Relaxed structures from a DFT study of N on O's site in amorphous In-Ga oxide (In:Ga = 1:1)

They can include metastable forms and reference structures, such as a clean host or a free molecule. Learned potentials proposed many of the starting structures, and made any amorphous part.

A periodic cell (Ga36In36NO107, charge +1), relaxed in r2SCAN:
180
Lattice="13.1988 0 0 0 13.1988 0 0 0 13.1988" pbc="T T T"
O 0.606 3.806 0.105
Ga 1.816 7.795 0.079
Ga 7.416 12.252 0.107
In 4.786 10.03 0.17
In 12.236 9.737 0.323
In 7.174 7.471 0.367
Ga 10.456 12.949 0.431
Ga 6.013 1.68 0.476
Ga 5.067 4.748 0.63
O 9.176 6.925 0.595
O 1.868 6.062 0.819
O 2.981 8.974 0.777
O 11.741 11.76 1.023
In 12.534 5.039 1.133
O 1.504 11.935 1.115
O 11.026 3.508 1.239
O 12.964 1.191 1.312
In 8.986 2.89 1.304
O 6.443 9.153 1.312
O 6.011 6.043 1.547
O 3.996 11.169 1.641
O 4.78 0.936 1.663
O 9.76 0.914 1.668
O 0.546 9.35 1.84
Ga 13.161 12.631 1.804
O 3.877 4.01 1.864
Ga 10.289 7.486 1.938
Ga 2.277 10.343 1.897
O 7.109 12.173 1.921
O 12.034 6.827 1.97
O 10.743 9.268 1.955
O 7.214 2.009 2.074
Ga 11.977 2.378 2.336
Ga 4.012 2.264 2.627
In 2.748 5.75 2.673
In 5.21 12.264 2.845
O 13.136 3.752 2.913
O 8.329 4.243 2.878
Ga 13.175 7.972 2.952
Ga 6.91 9.363 3.081
In 8.339 0.261 3.185
O 2.415 1.73 3.358
Ga 5.895 6.293 3.395
O 4.205 7.041 3.413
Ga 6.951 3.105 3.643
O 1.115 6.717 3.62
O 9.78 6.899 3.594
O 13.004 12.362 3.592
O 7.017 7.662 3.821
O 2.385 10.177 3.751
In 10.701 10.274 3.785
O 11.429 1.654 3.874
Ga 1.309 3.106 3.892
O 9.969 12.241 3.918
O 5.181 2.545 4.032
Ga 9.34 5.178 4.047
O 5.55 10.2 3.961
O 8.548 9.788 4.083
O 2.526 4.444 4.326
In 3.974 8.908 4.413
O 12.499 8.988 4.354
O 4.256 12.978 4.504
Ga 11.511 13.088 4.534
O 8.098 1.917 4.58
O 6.133 4.852 4.552
O 6.989 12.524 4.648
In 0.663 10.791 4.755
O 10.511 4.254 5.092
In 8.7 7.873 5.202
In 2.536 0.672 5.277
O 0.815 2.183 5.449
In 4.274 3.746 5.491
In 11.93 2.702 5.643
In 1.379 6.178 5.623
O 11.806 11.067 5.61
O 8.459 5.85 5.677
O 2.712 7.876 5.69
In 7.838 10.957 5.741
Ga 5.559 12.976 5.826
O 1.379 12.372 6.039
O 11.527 0.591 6.22
O 13.181 4.541 6.243
Ga 7.758 1.851 6.385
O 10.275 8.503 6.42
Ga 6.832 5.278 6.457
O 6.019 1.366 6.649
O 3.266 2.185 6.593
O 5.509 6.798 6.61
In 12.281 8.937 6.602
Ga 9.616 4.387 6.722
O 1.054 9.837 6.738
O 7.974 3.611 6.814
O 2.829 5.091 6.807
O 7.633 8.977 6.786
O 4.659 9.505 6.774
O 5.385 4.305 7.148
O 4.08 12.672 7.109
In 1.564 3.328 7.214
O 0.143 7.146 7.165
Ga 2.78 8.912 7.194
O 6.463 11.701 7.192
O 9.249 11.375 7.281
In 11.254 12.126 7.435
O 10.965 3.179 7.483
Ga 6.018 8.344 7.457
Ga 1.54 11.471 7.604
O 8.747 0.97 7.659
Ga 4.129 6.06 7.7
In 12.185 5.466 7.935
Ga 4.745 11.106 7.867
O 10.139 5.634 7.973
In 4.578 1.208 8.235
In 9.455 9.385 8.189
O 11.632 10.123 8.334
O 2.94 10.49 8.329
O 7.257 5.557 8.402
O 3.088 7.537 8.425
Ga 10.19 1.843 8.473
In 7.865 12.44 8.703
O 0.788 4.684 8.806
O 1.067 1.956 8.855
O 11.296 0.44 8.967
Ga 5.915 4.248 8.98
Ga 8.784 6.177 9.129
O 0.665 12.094 9.08
O 4.51 2.968 9.221
In 1.204 7.027 9.182
O 5.914 8.117 9.26
O 4.582 5.519 9.43
O 6.283 0.436 9.637
O 9.32 7.856 9.598
O 8.239 10.502 9.69
O 5.068 10.911 9.709
O 3.335 0.315 9.751
Ga 1.518 0.42 9.797
O 12.339 6.757 9.758
O 1.21 9.062 9.862
O 9.546 2.612 10.021
Ga 0.734 3.348 10.039
In 12.789 10.379 10.144
In 3.116 9.789 10.382
O 6.746 3.51 10.5
O 8.879 13.1 10.455
In 6.549 9.577 10.572
Ga 10.713 0.007 10.654
In 7.754 1.632 10.8
O 11.093 11.427 10.758
O 12.356 3.065 10.929
O 8.984 5.504 10.887
In 4.731 6.802 10.963
In 4.843 12.689 11.034
In 4.15 2.933 11.208
N 1.593 6.166 11.178
O 2.062 3.183 11.297
In 10.499 3.957 11.357
Ga 12.855 6.675 11.524
In 9.423 10.408 11.487
O 1.044 0.359 11.627
O 2.585 7.233 11.603
O 4.728 8.822 11.606
In 9.76 7.317 11.737
O 3.215 11.335 11.833
Ga 7.424 4.545 11.877
O 7.972 8.771 11.974
O 10.915 9.009 11.992
O 6.449 6.138 12.073
O 0.349 10.664 12.078
O 4.804 1.28 12.177
O 11.166 0.811 12.253
O 3.941 4.829 12.32
O 11.488 5.678 12.32
O 6.152 11.346 12.268
In 13.1 1.909 12.547
O 8.824 3.501 12.55
Ga 2.014 4.75 12.477
Ga 1.573 11.952 12.453
O 7.4 0.832 12.761
O 0.071 7.945 12.774
O 9.154 11.721 13.078
O 6.226 3.511 13.176

A periodic cell (Ga36In36NO107, charge +1), relaxed in HSE06:
180
Lattice="13.1988 0 0 0 13.1988 0 0 0 13.1988" pbc="T T T"
O 6.246 3.521 0.003
O 0.572 3.815 0.088
Ga 1.848 7.772 0.051
Ga 7.401 12.265 0.102
In 4.802 10.013 0.192
In 12.246 9.729 0.315
In 7.164 7.452 0.371
Ga 10.441 12.941 0.427
Ga 6.01 1.694 0.475
Ga 5.048 4.735 0.625
O 9.164 6.941 0.61
O 1.889 6.057 0.816
O 2.976 8.982 0.758
O 11.726 11.75 1.01
In 12.506 5.037 1.117
O 1.481 11.935 1.091
O 12.952 1.185 1.291
In 8.993 2.888 1.325
O 11.026 3.51 1.281
O 6.444 9.13 1.322
O 6.003 6.032 1.543
O 3.979 11.178 1.613
O 9.726 0.897 1.657
O 4.776 0.963 1.67
O 0.532 9.351 1.83
Ga 13.14 12.624 1.786
O 3.887 4.021 1.899
Ga 2.255 10.347 1.864
O 7.075 12.194 1.913
O 12.032 6.819 1.966
Ga 10.286 7.484 1.953
O 10.753 9.259 1.978
O 7.219 2.01 2.076
Ga 12.022 2.393 2.341
Ga 4.018 2.281 2.648
In 2.737 5.744 2.675
In 5.176 12.27 2.822
O 13.184 3.755 2.894
O 8.343 4.222 2.914
Ga 13.172 7.973 2.946
Ga 6.897 9.342 3.1
In 8.323 0.241 3.183
O 2.43 1.745 3.4
Ga 5.893 6.286 3.39
O 4.201 7.034 3.388
Ga 6.96 3.089 3.65
O 1.126 6.734 3.63
O 9.779 6.887 3.605
O 12.983 12.343 3.57
O 2.363 10.178 3.717
O 7.02 7.648 3.829
In 10.699 10.278 3.78
O 11.465 1.663 3.869
Ga 1.32 3.121 3.924
O 5.506 10.175 3.925
O 9.976 12.24 3.891
O 5.187 2.564 4.048
Ga 9.344 5.173 4.076
O 8.54 9.779 4.105
O 2.539 4.457 4.34
In 3.932 8.896 4.346
O 12.506 8.993 4.348
O 4.279 12.983 4.503
Ga 11.507 13.095 4.505
O 8.084 1.88 4.582
O 6.132 4.864 4.566
In 0.661 10.799 4.74
O 7.006 12.483 4.664
O 10.517 4.247 5.111
In 8.711 7.867 5.215
In 2.568 0.685 5.292
O 0.809 2.208 5.473
In 4.284 3.758 5.502
In 1.389 6.198 5.629
O 11.799 11.05 5.598
In 11.926 2.687 5.658
O 8.471 5.854 5.698
O 2.736 7.893 5.682
In 7.841 10.935 5.768
Ga 5.581 12.969 5.823
O 1.411 12.374 6.008
O 11.528 0.566 6.196
O 13.182 4.573 6.248
Ga 7.765 1.844 6.39
O 10.285 8.487 6.443
Ga 6.841 5.274 6.467
O 3.263 2.205 6.599
O 5.524 6.793 6.647
In 12.286 8.956 6.583
O 6.029 1.354 6.652
Ga 9.631 4.364 6.742
O 1.067 9.85 6.713
O 7.982 3.606 6.795
O 2.827 5.1 6.811
O 7.645 8.964 6.803
O 4.688 9.508 6.816
O 4.101 12.684 7.112
In 1.555 3.351 7.213
O 5.389 4.306 7.162
O 0.165 7.182 7.159
Ga 2.811 8.921 7.186
O 6.475 11.699 7.207
O 9.247 11.353 7.294
In 11.232 12.119 7.407
O 10.942 3.124 7.472
Ga 6.029 8.34 7.477
Ga 1.548 11.475 7.575
O 8.737 0.954 7.665
Ga 4.137 6.048 7.703
In 12.211 5.531 7.921
Ga 4.754 11.115 7.87
O 10.169 5.59 8.007
In 4.597 1.219 8.231
In 9.474 9.377 8.202
O 11.655 10.139 8.314
O 2.943 10.502 8.311
O 7.281 5.548 8.409
O 3.091 7.534 8.411
Ga 10.176 1.817 8.493
In 7.866 12.429 8.71
O 1.045 1.967 8.837
O 0.764 4.687 8.803
O 11.274 0.401 8.96
Ga 5.93 4.254 9.003
Ga 8.806 6.172 9.135
O 0.7 12.106 9.061
O 4.553 2.958 9.247
In 1.228 7.058 9.201
O 5.933 8.133 9.292
O 4.596 5.525 9.435
O 6.279 0.422 9.64
O 9.349 7.849 9.6
O 8.244 10.496 9.707
O 5.057 10.929 9.714
Ga 1.521 0.443 9.782
O 3.34 0.379 9.76
O 12.382 6.796 9.751
O 1.238 9.089 9.877
O 9.54 2.595 10.036
Ga 0.675 3.347 10.019
In 12.812 10.414 10.112
In 3.12 9.847 10.375
O 8.871 13.104 10.441
O 6.801 3.512 10.494
In 6.544 9.618 10.59
O 11.071 11.382 10.735
Ga 10.7 13.162 10.65
In 7.737 1.62 10.783
O 12.317 3.066 10.935
O 8.985 5.515 10.896
In 4.795 6.877 10.887
In 4.831 12.706 11.038
In 4.056 2.878 11.192
N 1.614 6.165 11.177
O 1.993 3.162 11.279
In 10.473 3.964 11.35
Ga 12.871 6.682 11.52
In 9.419 10.377 11.508
O 1.027 0.375 11.605
O 2.613 7.186 11.595
O 4.71 8.861 11.597
In 9.75 7.305 11.758
O 3.186 11.383 11.799
Ga 7.407 4.531 11.903
O 7.948 8.76 11.973
O 6.418 6.133 12.075
O 10.881 8.988 12.059
O 0.315 10.693 12.056
O 11.17 0.769 12.241
O 4.793 1.284 12.18
O 3.903 4.713 12.345
O 11.495 5.687 12.297
O 6.131 11.349 12.278
Ga 1.547 11.97 12.432
In 13.083 1.909 12.531
Ga 1.998 4.736 12.47
O 8.844 3.554 12.596
O 7.376 0.836 12.742
O 0.104 7.954 12.757
O 9.131 11.725 13.059

A periodic cell (Ga36In36O108), relaxed in r2SCAN:
180
Lattice="13.1988 0 0 0 13.1988 0 0 0 13.1988" pbc="T T T"
O 6.32 3.501 0.066
Ga 7.502 12.277 0.116
In 7.022 7.558 0.226
In 12.376 9.648 0.218
In 4.872 10.069 0.216
O 0.63 3.823 0.392
Ga 10.557 12.96 0.378
Ga 6.038 1.665 0.49
Ga 5.07 4.754 0.511
O 9.061 6.967 0.602
O 2.979 9.068 0.612
O 2.282 6.138 0.664
O 11.896 11.73 0.804
O 1.591 11.917 1.089
In 8.908 2.866 1.25
O 12.944 1.161 1.294
O 10.935 3.479 1.259
In 12.39 4.988 1.274
O 6.546 9.226 1.374
O 5.896 6.103 1.486
O 9.848 0.924 1.636
O 4.781 0.94 1.693
O 3.9 4.023 1.818
O 0.554 9.386 1.808
O 4.086 11.093 1.78
Ga 0.018 12.591 1.752
O 12.016 6.891 1.881
Ga 10.227 7.518 1.902
O 10.774 9.277 1.926
Ga 2.321 10.292 1.891
O 7.153 12.217 1.916
O 7.229 1.942 2.12
Ga 11.845 2.267 2.303
Ga 3.994 2.313 2.592
In 2.828 5.82 2.642
O 8.274 4.227 2.856
Ga 13.179 7.995 2.906
In 5.274 12.329 2.876
O 12.941 3.684 3.018
Ga 6.955 9.28 3.12
In 8.409 0.266 3.187
O 2.38 1.747 3.286
Ga 5.904 6.267 3.348
O 1.098 6.681 3.522
O 4.242 7.083 3.489
O 13.03 12.32 3.536
O 9.82 6.867 3.578
Ga 6.922 3.083 3.659
O 2.407 10.109 3.746
Ga 1.259 3.133 3.821
O 7.081 7.57 3.815
In 10.708 10.229 3.781
O 10.015 12.213 3.819
O 11.357 1.587 3.872
O 5.139 2.499 4.041
Ga 9.303 5.16 4.013
O 8.581 9.734 4.107
O 2.504 4.442 4.22
O 5.711 10.121 4.186
O 12.552 8.997 4.341
O 6.1 4.821 4.533
Ga 11.543 13.031 4.503
O 8.057 1.908 4.621
In 4.005 8.921 4.562
O 6.963 12.546 4.583
O 4.204 12.868 4.598
In 0.716 10.797 4.776
O 10.475 4.229 5.048
In 2.471 0.719 5.193
In 8.735 7.825 5.214
O 0.805 2.216 5.406
In 4.237 3.747 5.475
In 11.916 2.706 5.574
In 1.337 6.195 5.583
O 11.783 11.059 5.561
O 8.443 5.807 5.672
O 2.631 7.892 5.722
In 7.606 10.833 5.674
Ga 5.575 12.974 5.79
O 1.347 12.433 5.988
O 11.517 0.563 6.179
O 13.158 4.539 6.263
Ga 7.711 1.841 6.424
O 10.284 8.501 6.419
Ga 6.819 5.256 6.482
O 3.233 2.147 6.588
O 5.462 6.766 6.622
In 12.305 9.008 6.609
O 5.946 1.328 6.673
Ga 9.626 4.345 6.703
O 2.838 5.024 6.685
O 7.566 8.909 6.798
O 4.568 9.46 6.832
O 1.131 9.984 6.786
O 7.965 3.591 6.859
O 0.073 7.204 7.027
O 6.273 11.735 7.093
In 1.528 3.32 7.236
O 5.382 4.258 7.152
O 9.065 11.336 7.185
Ga 2.611 8.856 7.311
In 11.062 12.12 7.323
O 10.927 3.096 7.405
O 3.724 12.537 7.405
Ga 5.948 8.3 7.486
O 8.708 0.902 7.643
Ga 1.89 11.668 7.592
Ga 4.065 5.997 7.668
In 12.24 5.597 7.917
O 10.169 5.576 7.965
Ga 4.697 11.014 7.985
In 4.498 1.213 8.24
In 9.395 9.36 8.152
O 11.509 10.218 8.276
Ga 10.179 1.783 8.411
O 7.235 5.592 8.406
O 2.964 7.382 8.377
O 2.975 10.33 8.59
In 7.764 12.386 8.705
O 0.93 4.803 8.754
O 11.265 0.364 8.917
O 1.071 2.142 8.993
Ga 5.871 4.245 9.013
Ga 8.811 6.138 9.107
O 0.877 12.163 9.074
O 4.439 2.998 9.224
O 5.871 8.231 9.312
O 4.577 5.555 9.411
In 1.329 6.896 9.546
O 6.285 0.519 9.592
O 9.337 7.82 9.566
O 0.875 8.967 9.559
O 8.351 10.5 9.69
O 5.438 11.079 9.671
O 12.37 6.647 9.817
Ga 1.503 0.553 9.85
O 3.351 0.571 9.97
O 9.597 2.532 9.989
In 12.761 10.512 9.97
Ga 0.775 3.663 10.191
O 6.794 3.477 10.443
O 8.867 13.057 10.442
Ga 10.697 0.052 10.638
In 2.505 9.775 10.591
In 6.654 9.646 10.655
In 7.783 1.623 10.788
In 4.868 6.987 10.807
O 8.999 5.475 10.865
O 11.223 11.503 10.9
O 12.384 3.177 11.001
In 4.928 12.669 11.017
In 3.957 2.677 11.162
O 2.85 7.754 11.215
In 10.481 3.916 11.33
O 1.111 5.492 11.289
O 1.91 2.96 11.522
In 9.552 10.409 11.5
Ga 12.719 6.484 11.617
O 1.007 0.31 11.663
In 9.729 7.305 11.759
O 0.696 10.524 11.849
O 3.339 11.315 11.811
Ga 7.419 4.493 11.85
O 6.418 6.029 12.035
O 8.158 8.826 11.963
O 11.028 8.949 11.965
O 5.429 8.568 12.083
O 11.182 0.89 12.212
O 4.874 1.216 12.222
O 3.899 4.596 12.251
O 6.228 11.378 12.296
O 11.332 5.644 12.45
Ga 1.683 11.976 12.444
O 8.818 3.422 12.483
In 13.188 1.971 12.555
O 0.259 7.826 12.636
Ga 2.054 4.617 12.681
O 7.469 0.86 12.783
Ga 2.066 7.741 12.966
O 9.233 11.741 13.074

A periodic cell (Ga36In36NO107, net moment 1 μB), relaxed in r2SCAN:
180
Lattice="13.1988 0 0 0 13.1988 0 0 0 13.1988" pbc="T T T"
O 6.338 3.498 0.112
Ga 7.467 12.251 0.113
In 12.36 9.668 0.203
In 7.007 7.552 0.27
In 4.856 10.043 0.256
O 0.678 3.778 0.437
Ga 10.506 12.965 0.384
Ga 6.026 1.657 0.514
Ga 5.08 4.755 0.545
O 9.022 6.916 0.629
O 2.362 6.176 0.653
O 3.003 9.043 0.709
O 11.816 11.726 0.852
O 1.536 11.897 1.051
O 10.958 3.484 1.23
In 12.423 4.984 1.248
O 12.94 1.162 1.306
In 8.912 2.892 1.266
O 6.562 9.25 1.381
O 5.846 6.137 1.543
O 9.816 0.954 1.617
O 4.786 0.952 1.735
O 4.039 11.181 1.717
Ga 13.181 12.582 1.731
O 0.526 9.431 1.826
O 3.914 4.052 1.867
O 12.009 6.879 1.857
Ga 10.214 7.487 1.897
O 10.713 9.257 1.859
Ga 2.313 10.317 1.91
O 7.126 12.215 1.915
O 7.229 1.962 2.142
Ga 11.856 2.286 2.307
Ga 4.012 2.335 2.62
In 2.873 5.898 2.639
O 8.311 4.234 2.882
Ga 13.162 8.006 2.872
In 5.26 12.282 2.911
O 12.937 3.711 3.028
Ga 6.955 9.317 3.129
In 8.367 0.296 3.178
O 2.386 1.805 3.32
Ga 5.887 6.312 3.413
O 1.111 6.729 3.496
O 12.993 12.336 3.516
O 9.828 6.865 3.588
O 4.233 7.124 3.631
In 10.649 10.289 3.649
Ga 6.929 3.115 3.678
O 9.99 12.261 3.713
Ga 1.27 3.201 3.829
O 2.42 10.152 3.768
O 11.345 1.602 3.867
O 7.073 7.617 3.851
O 5.148 2.532 4.074
Ga 9.332 5.156 4.057
O 8.572 9.758 4.139
O 5.677 10.216 4.087
O 2.502 4.52 4.24
O 12.471 9.012 4.276
Ga 11.497 13.029 4.482
O 8.057 1.936 4.638
O 6.134 4.843 4.556
O 7.009 12.549 4.637
O 4.251 12.921 4.63
In 4.01 8.994 4.729
In 0.665 10.809 4.702
O 10.534 4.254 5.086
In 2.508 0.772 5.202
In 8.754 7.832 5.215
O 0.803 2.312 5.434
In 4.267 3.796 5.501
In 1.396 6.226 5.543
O 11.646 11.076 5.48
In 11.917 2.68 5.583
O 8.484 5.814 5.706
In 7.537 10.798 5.736
O 2.554 8.001 5.81
Ga 5.634 13.051 5.806
O 1.37 12.456 5.897
O 11.534 0.545 6.165
O 0.007 4.699 6.322
Ga 7.758 1.885 6.445
Ga 6.874 5.245 6.528
O 10.276 8.323 6.532
In 12.167 9.057 6.488
O 3.24 2.195 6.597
O 5.992 1.382 6.719
O 2.885 5.063 6.712
O 5.496 6.751 6.659
O 4.969 9.549 6.665
O 0.826 10.092 6.726
Ga 9.724 4.368 6.761
O 7.662 8.878 6.842
O 8.061 3.613 6.911
O 0.227 7.401 7.054
In 1.544 3.389 7.233
O 5.458 4.211 7.164
O 9.078 11.312 7.203
O 6.312 11.827 7.183
In 11.066 12.113 7.32
O 10.991 3.074 7.422
Ga 1.924 8.7 7.43
O 3.741 12.587 7.394
Ga 6.025 8.283 7.509
Ga 1.876 11.684 7.481
O 8.759 0.911 7.636
Ga 4.068 6.081 7.697
Ga 4.691 10.988 7.844
In 12.341 5.786 7.972
O 10.261 5.556 8.064
O 2.939 10.251 8.143
In 9.4 9.35 8.198
In 4.508 1.21 8.251
O 11.497 10.209 8.276
Ga 10.215 1.788 8.44
O 7.256 5.597 8.441
O 2.949 7.41 8.395
In 7.847 12.425 8.687
O 11.299 0.358 8.924
O 1.039 2.032 8.903
O 0.92 4.764 8.866
Ga 5.86 4.232 9.021
Ga 8.837 6.134 9.127
O 0.95 12.092 9.051
O 4.423 2.99 9.234
O 5.909 8.202 9.34
O 4.579 5.559 9.422
O 1.115 9.03 9.421
O 6.268 0.396 9.643
O 9.342 7.816 9.612
In 1.497 6.898 9.749
O 8.266 10.517 9.707
O 4.982 10.83 9.731
Ga 1.509 0.484 9.835
O 12.466 6.853 9.804
In 12.828 10.443 9.937
O 3.345 0.58 9.986
O 9.574 2.563 9.975
Ga 0.712 3.442 10.102
In 2.939 9.842 10.261
O 8.903 13.078 10.432
O 6.764 3.443 10.461
Ga 10.74 13.188 10.638
In 6.612 9.659 10.684
In 7.785 1.603 10.815
In 4.926 6.962 10.84
O 11.202 11.422 10.822
O 8.95 5.459 10.89
O 12.364 3.157 11.035
In 4.865 12.644 11.044
In 3.935 2.644 11.17
O 2.964 7.884 11.224
In 10.458 3.916 11.33
N 1.159 5.661 11.426
O 1.867 2.947 11.475
In 9.549 10.366 11.504
O 0.972 0.272 11.631
Ga 12.672 6.559 11.619
In 9.683 7.28 11.795
O 3.252 11.29 11.784
Ga 7.403 4.461 11.865
O 0.522 10.498 11.868
O 8.139 8.818 11.981
O 11.01 8.89 11.984
O 6.39 5.988 12.103
O 5.449 8.55 12.128
O 11.196 0.842 12.208
O 4.853 1.199 12.249
O 3.906 4.507 12.295
O 6.192 11.354 12.264
O 11.291 5.665 12.41
Ga 1.589 11.882 12.396
O 8.807 3.377 12.479
In 13.195 1.94 12.572
Ga 2.069 4.602 12.706
O 0.284 7.859 12.666
O 7.439 0.835 12.791
Ga 2.102 7.796 12.949
O 9.2 11.733 13.049

A periodic cell (Ga36In36NO107, net moment 1 μB), relaxed in HSE06:
180
Lattice="13.1988 0 0 0 13.1988 0 0 0 13.1988" pbc="T T T"
O 6.3 3.494 0.099
Ga 7.439 12.26 0.098
In 12.363 9.665 0.195
In 7.014 7.536 0.272
In 4.885 10.011 0.285
O 0.638 3.779 0.397
Ga 10.474 12.946 0.383
Ga 6.005 1.661 0.511
Ga 5.055 4.743 0.567
O 9.027 6.928 0.636
O 2.354 6.172 0.661
O 3.013 9.038 0.694
O 11.784 11.713 0.852
O 1.5 11.882 1.018
In 12.401 4.986 1.213
O 12.951 1.151 1.285
In 8.942 2.868 1.307
O 10.979 3.458 1.27
O 6.573 9.22 1.391
O 5.859 6.12 1.548
O 9.743 0.902 1.607
O 4.006 11.211 1.643
O 4.766 0.981 1.742
Ga 13.156 12.568 1.711
O 0.523 9.409 1.799
O 3.896 4.065 1.894
O 12.006 6.859 1.874
Ga 10.215 7.482 1.912
O 10.717 9.244 1.891
Ga 2.299 10.316 1.874
O 7.07 12.232 1.898
O 7.219 1.977 2.137
Ga 11.963 2.317 2.325
Ga 4.006 2.353 2.647
In 2.857 5.908 2.649
O 8.347 4.202 2.921
Ga 13.159 8.006 2.871
In 5.203 12.267 2.884
O 13.003 3.74 3.009
In 8.324 0.27 3.168
Ga 6.924 9.321 3.153
O 2.391 1.836 3.379
Ga 5.885 6.314 3.419
O 1.122 6.755 3.515
O 12.96 12.302 3.492
O 9.809 6.855 3.594
O 4.229 7.123 3.617
Ga 6.936 3.108 3.685
O 2.404 10.16 3.732
In 10.642 10.289 3.651
O 9.961 12.25 3.722
O 11.398 1.59 3.844
Ga 1.284 3.236 3.895
O 7.051 7.63 3.882
O 5.578 10.219 3.989
O 5.145 2.572 4.088
Ga 9.353 5.145 4.087
O 8.553 9.759 4.151
O 2.518 4.552 4.273
O 12.482 9.032 4.266
Ga 11.479 13.013 4.458
O 8.027 1.892 4.637
O 6.152 4.857 4.566
O 4.275 12.946 4.614
In 3.986 8.999 4.7
In 0.671 10.821 4.683
O 7.025 12.496 4.654
O 10.561 4.235 5.104
In 2.546 0.789 5.227
In 8.749 7.83 5.22
O 0.78 2.348 5.478
In 4.282 3.817 5.526
O 11.633 11.074 5.473
In 11.892 2.617 5.607
In 1.417 6.249 5.555
O 8.508 5.819 5.723
O 2.566 8.011 5.813
In 7.647 10.83 5.775
Ga 5.646 13.008 5.81
O 1.403 12.465 5.866
O 11.514 0.52 6.142
O 0.047 4.765 6.343
Ga 7.747 1.875 6.446
Ga 6.898 5.235 6.539
O 10.275 8.361 6.513
In 12.17 9.077 6.464
O 3.236 2.22 6.61
O 4.971 9.547 6.642
O 5.993 1.344 6.72
O 2.911 5.073 6.736
O 5.52 6.742 6.697
O 0.837 10.111 6.697
Ga 9.751 4.357 6.775
O 7.679 8.899 6.846
O 8.088 3.604 6.875
O 0.234 7.449 7.054
In 1.542 3.426 7.245
O 5.494 4.189 7.173
O 9.113 11.321 7.247
O 6.342 11.798 7.19
In 11.09 12.11 7.324
O 10.978 3.035 7.431
Ga 1.917 8.712 7.424
O 3.775 12.59 7.366
Ga 6.037 8.302 7.494
Ga 1.882 11.685 7.455
O 8.73 0.913 7.658
Ga 4.08 6.099 7.719
Ga 4.702 10.98 7.829
In 12.373 5.83 7.976
O 10.303 5.547 8.067
O 2.943 10.262 8.122
In 4.519 1.216 8.248
In 9.424 9.347 8.209
O 11.524 10.21 8.258
O 7.298 5.571 8.445
O 2.938 7.415 8.395
Ga 10.185 1.777 8.469
In 7.842 12.415 8.705
O 11.274 0.345 8.926
O 1.029 2.046 8.891
O 0.907 4.77 8.888
Ga 5.883 4.234 9.032
O 0.94 12.114 9.007
Ga 8.873 6.126 9.128
O 4.474 2.973 9.267
O 5.915 8.218 9.33
O 4.608 5.567 9.429
O 1.137 9.059 9.425
O 9.371 7.811 9.602
O 6.256 0.374 9.651
O 8.266 10.506 9.717
O 4.977 10.822 9.721
Ga 1.504 0.494 9.808
In 1.509 6.929 9.766
O 12.498 6.881 9.804
In 12.84 10.464 9.914
O 3.338 0.583 9.954
O 9.56 2.547 10.01
Ga 0.682 3.435 10.098
In 2.968 9.839 10.234
O 8.887 13.084 10.425
O 6.808 3.449 10.465
Ga 10.719 13.155 10.638
In 6.609 9.664 10.683
In 7.751 1.585 10.799
In 4.958 6.977 10.829
O 11.165 11.384 10.776
O 8.981 5.464 10.89
O 12.339 3.15 11.039
In 4.835 12.64 11.039
In 3.907 2.635 11.175
O 2.99 7.892 11.216
In 10.44 3.911 11.345
N 1.172 5.683 11.426
O 1.85 2.954 11.459
In 9.542 10.338 11.517
O 0.961 0.283 11.6
Ga 12.678 6.573 11.614
O 3.202 11.308 11.717
In 9.675 7.27 11.806
Ga 7.393 4.447 11.899
O 0.459 10.53 11.858
O 8.132 8.797 11.966
O 10.986 8.872 12.031
O 6.403 5.993 12.096
O 5.464 8.551 12.128
O 11.191 0.797 12.206
O 4.823 1.187 12.242
O 3.885 4.474 12.322
O 6.163 11.348 12.263
O 11.313 5.662 12.408
Ga 1.562 11.888 12.365
In 13.177 1.926 12.553
O 8.823 3.443 12.552
O 0.303 7.87 12.646
Ga 2.053 4.597 12.705
O 7.403 0.838 12.769
Ga 2.116 7.785 12.941
O 9.164 11.725 13.027
